Relaxed structures from a DFT study of Si(CH3)3(N(C(CH3)(NCH3))(CH3)) adsorbed on Co(0001)

They can include metastable forms and reference structures, such as a clean host or a free molecule. Learned potentials proposed many of the starting structures, and made any amorphous part.

A slab (C7Co100H18N2Si, net moment 164.4 μB), relaxed in rev-vdW-DF2 with the first 50 atoms held:
128
Lattice="12.3913 0 0 -6.1956 10.7311 0 0 0 25" pbc="T T F"
Co 0 1.431 6
Co 2.478 1.431 6
Co 4.956 1.431 6
Co 7.435 1.431 6
Co 9.913 1.431 6
Co -1.239 3.577 6
Co 1.239 3.577 6
Co 3.717 3.577 6
Co 6.196 3.577 6
Co 8.674 3.577 6
Co -2.478 5.723 6
Co 0 5.723 6
Co 2.478 5.723 6
Co 4.957 5.723 6
Co 7.435 5.723 6
Co -3.717 7.87 6
Co -1.239 7.87 6
Co 1.239 7.87 6
Co 3.717 7.87 6
Co 6.196 7.87 6
Co -4.957 10.016 6
Co -2.478 10.016 6
Co 0 10.016 6
Co 2.478 10.016 6
Co 4.957 10.016 6
Co 1.239 0.715 8.001
Co 3.717 0.715 8.001
Co 6.196 0.715 8.001
Co 8.674 0.715 8.001
Co 11.152 0.715 8.001
Co 0 2.862 8.001
Co 2.478 2.862 8.001
Co 4.957 2.862 8.001
Co 7.435 2.862 8.001
Co 9.913 2.862 8.001
Co -1.239 5.008 8.001
Co 1.239 5.008 8.001
Co 3.717 5.008 8.001
Co 6.196 5.008 8.001
Co 8.674 5.008 8.001
Co -2.478 7.154 8.001
Co 0 7.154 8.001
Co 2.478 7.154 8.001
Co 4.957 7.154 8.001
Co 7.435 7.154 8.001
Co -3.717 9.3 8.001
Co -1.239 9.3 8.001
Co 1.239 9.3 8.001
Co 3.717 9.3 8.001
Co 6.196 9.3 8.001
Co 0.006 1.44 10.044
Co 2.476 1.439 10.046
Co 4.958 1.428 10.042
Co 7.43 1.429 10.043
Co 9.912 1.426 10.033
Co -1.241 3.571 10.031
Co 3.718 3.573 10.038
Co 6.194 3.577 10.045
Co 8.671 3.575 10.043
Co -2.488 5.726 10.029
Co 2.468 5.726 10.048
Co 4.958 5.726 10.033
Co 7.431 5.725 10.042
Co -3.722 7.875 10.036
Co -1.236 7.869 10.028
Co 3.713 7.871 10.028
Co 6.198 7.876 10.038
Co -4.956 10.024 10.044
Co -2.476 10.022 10.037
Co 4.961 10.025 10.032
Co 1.239 3.599 10.061
Co 0.006 5.726 10.062
Co 1.233 7.875 10.1
Co 0.017 10.002 10.073
Co 2.457 10.001 10.063
Co 3.756 9.313 11.947
Co 1.242 0.73 11.991
Co 3.714 0.724 11.98
Co 6.196 0.712 11.985
Co 8.672 0.727 11.963
Co 11.16 0.732 11.973
Co 9.902 2.848 11.982
Co 0.001 2.877 11.982
Co 2.468 2.884 11.988
Co 4.955 2.855 11.986
Co 7.429 2.861 11.988
Co -1.295 4.969 11.95
Co 3.737 4.991 11.96
Co 6.195 5.005 11.985
Co 8.655 5.002 11.986
Co -2.507 7.143 11.959
Co -0.072 7.117 12.04
Co 2.541 7.148 12.023
Co 4.974 7.15 11.964
Co 7.429 7.155 11.985
Co -3.724 9.307 11.974
Co -1.254 9.294 11.967
Co 6.209 9.308 11.979
Co 1.239 5.075 12.091
Co 1.255 9.274 12.153
N 0.809 6.405 13.636
C 1.958 7.203 13.94
H 3.736 9.079 14.019
N 1.645 8.647 14.223
H -1.866 9.235 14.253
H -0.708 5.141 14.39
H 6.604 0.755 14.525
H 2.726 10.452 14.569
H 3.072 5.509 14.665
C 0.243 5.582 14.729
C 2.872 9.369 14.659
H -1.552 7.557 14.758
C 2.94 6.57 14.923
H 3.932 7.035 14.881
H 0.914 4.757 15.021
C -1.416 8.607 15.045
Si 0.333 9.14 15.428
C 6.557 0.281 15.522
H 0.039 6.197 15.621
H 3.164 9.124 15.696
H 5.619 0.618 15.992
H 2.574 6.633 15.965
H -2.01 8.793 15.959
H 7.393 0.67 16.122
C 0.787 8.488 17.141
H 0.696 7.398 17.245
H 1.8 8.777 17.455
H 0.085 8.943 17.858

A slab (C7Co100H18N2Si, net moment 164.6 μB), relaxed in rev-vdW-DF2 with the first 50 atoms held:
128
Lattice="12.3913 0 0 -6.1956 10.7311 0 0 0 25" pbc="T T F"
Co 0 1.431 6
Co 2.478 1.431 6
Co 4.956 1.431 6
Co 7.435 1.431 6
Co 9.913 1.431 6
Co -1.239 3.577 6
Co 1.239 3.577 6
Co 3.717 3.577 6
Co 6.196 3.577 6
Co 8.674 3.577 6
Co -2.478 5.723 6
Co 0 5.723 6
Co 2.478 5.723 6
Co 4.957 5.723 6
Co 7.435 5.723 6
Co -3.717 7.87 6
Co -1.239 7.87 6
Co 1.239 7.87 6
Co 3.717 7.87 6
Co 6.196 7.87 6
Co -4.957 10.016 6
Co -2.478 10.016 6
Co 0 10.016 6
Co 2.478 10.016 6
Co 4.957 10.016 6
Co 1.239 0.715 8.001
Co 3.717 0.715 8.001
Co 6.196 0.715 8.001
Co 8.674 0.715 8.001
Co 11.152 0.715 8.001
Co 0 2.862 8.001
Co 2.478 2.862 8.001
Co 4.957 2.862 8.001
Co 7.435 2.862 8.001
Co 9.913 2.862 8.001
Co -1.239 5.008 8.001
Co 1.239 5.008 8.001
Co 3.717 5.008 8.001
Co 6.196 5.008 8.001
Co 8.674 5.008 8.001
Co -2.478 7.154 8.001
Co 0 7.154 8.001
Co 2.478 7.154 8.001
Co 4.957 7.154 8.001
Co 7.435 7.154 8.001
Co -3.717 9.3 8.001
Co -1.239 9.3 8.001
Co 1.239 9.3 8.001
Co 3.717 9.3 8.001
Co 6.196 9.3 8.001
Co -0.005 1.432 10.024
Co 2.475 1.434 10.034
Co 4.949 1.434 10.024
Co 1.241 3.585 10.033
Co 3.718 3.585 10.037
Co -2.481 5.721 10.039
Co 0.003 5.723 10.038
Co 2.479 5.727 10.048
Co 4.954 5.723 10.041
Co 7.432 5.721 10.035
Co -3.719 7.868 10.041
Co -1.24 7.865 10.039
Co 1.243 7.871 10.038
Co 3.712 7.873 10.043
Co 6.192 7.867 10.04
Co -4.958 10.012 10.037
Co -2.483 10.012 10.037
Co -0.002 10.009 10.028
Co 4.952 10.01 10.033
Co 7.445 1.441 10.081
Co 9.887 1.443 10.107
Co -1.26 3.57 10.055
Co 6.214 3.569 10.053
Co 8.675 3.559 10.089
Co 2.478 10.046 10.069
Co 6.15 0.68 11.933
Co 11.169 0.686 11.943
Co 0.04 2.869 11.941
Co 1.247 0.709 11.962
Co 3.7 0.712 11.967
Co 2.484 2.862 11.98
Co 4.931 2.869 11.957
Co -1.228 5.035 11.97
Co 1.244 5.016 11.984
Co 3.716 5.013 11.989
Co 6.188 5.009 11.969
Co 8.668 5.029 11.97
Co -2.48 7.161 11.981
Co 0.001 7.157 11.984
Co 2.477 7.158 11.99
Co 4.954 7.154 11.987
Co 7.429 7.161 11.975
Co -3.72 9.299 11.988
Co -1.252 9.287 11.973
Co 1.232 9.28 11.971
Co 3.716 9.293 11.979
Co 6.198 9.291 11.978
Co 7.43 2.866 12.099
Co 9.97 2.901 12.119
Co 8.662 0.704 12.206
N 7.748 1.705 13.74
H 11.631 1.088 14.058
C 9.027 1.328 14.125
H 5.684 1.58 14.172
N 9.974 2.44 14.243
H 8.031 5.404 14.214
H -0.327 2.778 14.418
H -1.07 5.257 14.496
C 6.64 1.241 14.602
C -1.058 1.986 14.637
H 6.598 0.147 14.717
H 2.335 10.077 14.824
H 7.058 4.1 14.934
C 9.2 0.172 15.094
C 7.946 4.727 15.085
H 4.025 10.505 15.058
Si 9.515 3.783 15.434
C -1.421 4.958 15.5
H 6.741 1.699 15.604
H -0.991 1.722 15.708
H 7.77 5.372 15.966
H -1.744 5.88 16.009
H 8.985 0.477 16.134
H -0.562 4.549 16.052
C 9.29 3.001 17.136
H 8.353 2.43 17.215
H 10.118 2.349 17.448
H 9.229 3.822 17.869

A slab (C7Co100H18N2Si, net moment 164.5 μB), relaxed in rev-vdW-DF2 with the first 50 atoms held:
128
Lattice="12.3913 0 0 -6.1956 10.7311 0 0 0 25" pbc="T T F"
Co 0 1.431 6
Co 2.478 1.431 6
Co 4.956 1.431 6
Co 7.435 1.431 6
Co 9.913 1.431 6
Co -1.239 3.577 6
Co 1.239 3.577 6
Co 3.717 3.577 6
Co 6.196 3.577 6
Co 8.674 3.577 6
Co -2.478 5.723 6
Co 0 5.723 6
Co 2.478 5.723 6
Co 4.957 5.723 6
Co 7.435 5.723 6
Co -3.717 7.87 6
Co -1.239 7.87 6
Co 1.239 7.87 6
Co 3.717 7.87 6
Co 6.196 7.87 6
Co -4.957 10.016 6
Co -2.478 10.016 6
Co 0 10.016 6
Co 2.478 10.016 6
Co 4.957 10.016 6
Co 1.239 0.715 8.001
Co 3.717 0.715 8.001
Co 6.196 0.715 8.001
Co 8.674 0.715 8.001
Co 11.152 0.715 8.001
Co 0 2.862 8.001
Co 2.478 2.862 8.001
Co 4.957 2.862 8.001
Co 7.435 2.862 8.001
Co 9.913 2.862 8.001
Co -1.239 5.008 8.001
Co 1.239 5.008 8.001
Co 3.717 5.008 8.001
Co 6.196 5.008 8.001
Co 8.674 5.008 8.001
Co -2.478 7.154 8.001
Co 0 7.154 8.001
Co 2.478 7.154 8.001
Co 4.957 7.154 8.001
Co 7.435 7.154 8.001
Co -3.717 9.3 8.001
Co -1.239 9.3 8.001
Co 1.239 9.3 8.001
Co 3.717 9.3 8.001
Co 6.196 9.3 8.001
Co 0.004 1.433 10.027
Co 2.481 1.428 10.039
Co 4.954 1.428 10.042
Co 7.429 1.433 10.036
Co 9.908 1.437 10.036
Co -1.239 3.579 10.043
Co 1.241 3.578 10.029
Co 3.719 3.575 10.029
Co 6.193 3.579 10.034
Co 8.673 3.579 10.043
Co -2.479 5.724 10.043
Co -0.005 5.725 10.037
Co 2.476 5.748 10.05
Co 4.956 5.744 10.05
Co 7.439 5.723 10.037
Co -3.721 7.869 10.039
Co -1.24 7.871 10.037
Co -4.958 10.01 10.029
Co -2.48 10.015 10.045
Co 0.001 10.015 10.036
Co 1.255 7.863 10.051
Co 3.721 7.88 10.143
Co 6.172 7.851 10.068
Co 2.49 10.006 10.062
Co 4.935 10.009 10.051
Co 11.163 0.759 11.943
Co 3.725 4.961 11.93
Co 6.22 9.297 11.94
Co 1.247 0.72 11.963
Co 3.717 0.713 11.989
Co 6.191 0.717 11.978
Co 8.657 0.749 11.969
Co 2.471 2.848 11.969
Co 4.963 2.849 11.976
Co 0.006 2.868 11.98
Co 7.429 2.87 11.984
Co 9.91 2.875 11.987
Co -1.246 5.009 11.989
Co 1.216 4.994 11.956
Co 6.213 5.003 11.965
Co 8.675 5.01 11.985
Co -0.005 7.144 11.97
Co 7.441 7.144 11.98
Co -2.48 7.156 11.985
Co -3.716 9.297 11.982
Co -1.246 9.299 11.976
Co 1.222 9.302 11.968
Co 2.473 7.143 12.105
Co 3.711 9.38 12.12
Co 4.955 7.164 12.217
N 3.653 6.862 13.746
H 2.854 4.939 14.116
C 4.596 7.807 14.132
H 6.045 9.988 14.085
H 0.528 8.89 14.217
N 4.069 9.17 14.251
H 10.955 0.44 14.426
H 8.423 0.96 14.513
C 3.529 5.665 14.601
C 5.11 10.154 14.655
H 4.488 5.165 14.804
H 6.12 6.439 14.821
H 1.204 7.399 14.913
C 5.697 7.412 15.101
H 6.523 8.131 15.075
C 1.082 8.477 15.081
Si 2.665 9.397 15.438
C 8.519 0.505 15.515
H 3.066 5.952 15.563
H 5.359 10.094 15.73
H 7.552 0.654 16.024
H 0.436 8.621 15.966
H 9.285 1.064 16.071
H 5.324 7.351 16.139
C 3.239 8.81 17.136
H 3.299 7.714 17.203
H 4.204 9.228 17.457
H 2.484 9.137 17.87

A slab (C7Co100H18N2Si, net moment 165.1 μB), relaxed in rev-vdW-DF2 with the first 50 atoms held:
128
Lattice="12.3913 0 0 -6.1956 10.7311 0 0 0 25" pbc="T T F"
Co 0 1.431 6
Co 2.478 1.431 6
Co 4.956 1.431 6
Co 7.435 1.431 6
Co 9.913 1.431 6
Co -1.239 3.577 6
Co 1.239 3.577 6
Co 3.717 3.577 6
Co 6.196 3.577 6
Co 8.674 3.577 6
Co -2.478 5.723 6
Co 0 5.723 6
Co 2.478 5.723 6
Co 4.957 5.723 6
Co 7.435 5.723 6
Co -3.717 7.87 6
Co -1.239 7.87 6
Co 1.239 7.87 6
Co 3.717 7.87 6
Co 6.196 7.87 6
Co -4.957 10.016 6
Co -2.478 10.016 6
Co 0 10.016 6
Co 2.478 10.016 6
Co 4.957 10.016 6
Co 1.239 0.715 8.001
Co 3.717 0.715 8.001
Co 6.196 0.715 8.001
Co 8.674 0.715 8.001
Co 11.152 0.715 8.001
Co 0 2.862 8.001
Co 2.478 2.862 8.001
Co 4.957 2.862 8.001
Co 7.435 2.862 8.001
Co 9.913 2.862 8.001
Co -1.239 5.008 8.001
Co 1.239 5.008 8.001
Co 3.717 5.008 8.001
Co 6.196 5.008 8.001
Co 8.674 5.008 8.001
Co -2.478 7.154 8.001
Co 0 7.154 8.001
Co 2.478 7.154 8.001
Co 4.957 7.154 8.001
Co 7.435 7.154 8.001
Co -3.717 9.3 8.001
Co -1.239 9.3 8.001
Co 1.239 9.3 8.001
Co 3.717 9.3 8.001
Co 6.196 9.3 8.001
Co 4.957 1.437 10.035
Co 7.434 1.437 10.038
Co -1.241 3.575 10.039
Co 1.237 3.574 10.039
Co 3.719 3.577 10.039
Co 6.195 3.581 10.047
Co 8.672 3.575 10.042
Co -2.483 5.724 10.042
Co -0.002 5.725 10.04
Co 2.479 5.724 10.04
Co 4.957 5.723 10.045
Co 7.433 5.723 10.047
Co -3.722 7.868 10.039
Co -1.241 7.868 10.043
Co 1.237 7.868 10.042
Co 3.719 7.867 10.034
Co 6.194 7.873 10.039
Co -2.477 10.017 10.032
Co -0.003 10.018 10.039
Co 2.47 10.018 10.028
Co -0.006 1.414 10.115
Co 2.457 1.424 10.063
Co 9.935 1.421 10.069
Co -4.958 10.037 10.068
Co 4.953 10.043 10.066
Co 3.689 9.277 11.945
Co 3.743 0.718 11.956
Co 6.193 0.718 11.984
Co 8.646 0.718 11.959
Co -0.002 2.894 11.979
Co 2.489 2.879 11.971
Co 4.96 2.866 11.982
Co 7.431 2.866 11.989
Co 9.9 2.871 11.973
Co -1.248 5.023 11.971
Co 1.243 5.023 11.972
Co 3.719 5.014 11.984
Co 6.193 5.01 11.992
Co 8.669 5.011 11.989
Co 2.473 7.15 11.986
Co 4.952 7.147 11.985
Co 7.432 7.148 11.987
Co -2.48 7.153 11.988
Co -0.003 7.155 11.989
Co -3.705 9.282 11.959
Co -1.236 9.298 11.977
Co 1.225 9.297 11.974
Co 6.19 9.273 11.961
Co 1.264 0.727 12.126
Co 11.145 0.712 12.168
N 11.264 0.153 14.146
H -0.232 3.63 14.115
H -3.706 9.515 14.303
H 3.096 2.982 14.372
H 3.472 9.46 14.38
H 3.274 0.356 14.55
H 9.218 0.448 14.468
N 1.165 0.454 14.492
C 6.17 10.443 14.703
C 3.799 10.454 14.749
C -3.778 10.471 14.854
H -1.314 2.634 15.124
C -0.336 3.132 15.099
H 6.986 8.537 15.213
C 2.737 2.858 15.41
Si 1.081 2.003 15.517
H 5.267 8.691 15.584
C 6.219 9.229 15.59
H 2.631 3.87 15.832
H 3.865 10.417 15.85
H -0.337 3.942 15.851
H -3.701 10.257 15.935
H 3.521 2.333 15.976
H 6.487 9.485 16.627
C 0.799 1.449 17.298
H -0.206 1.026 17.447
H 1.54 0.725 17.666
H 0.873 2.34 17.942
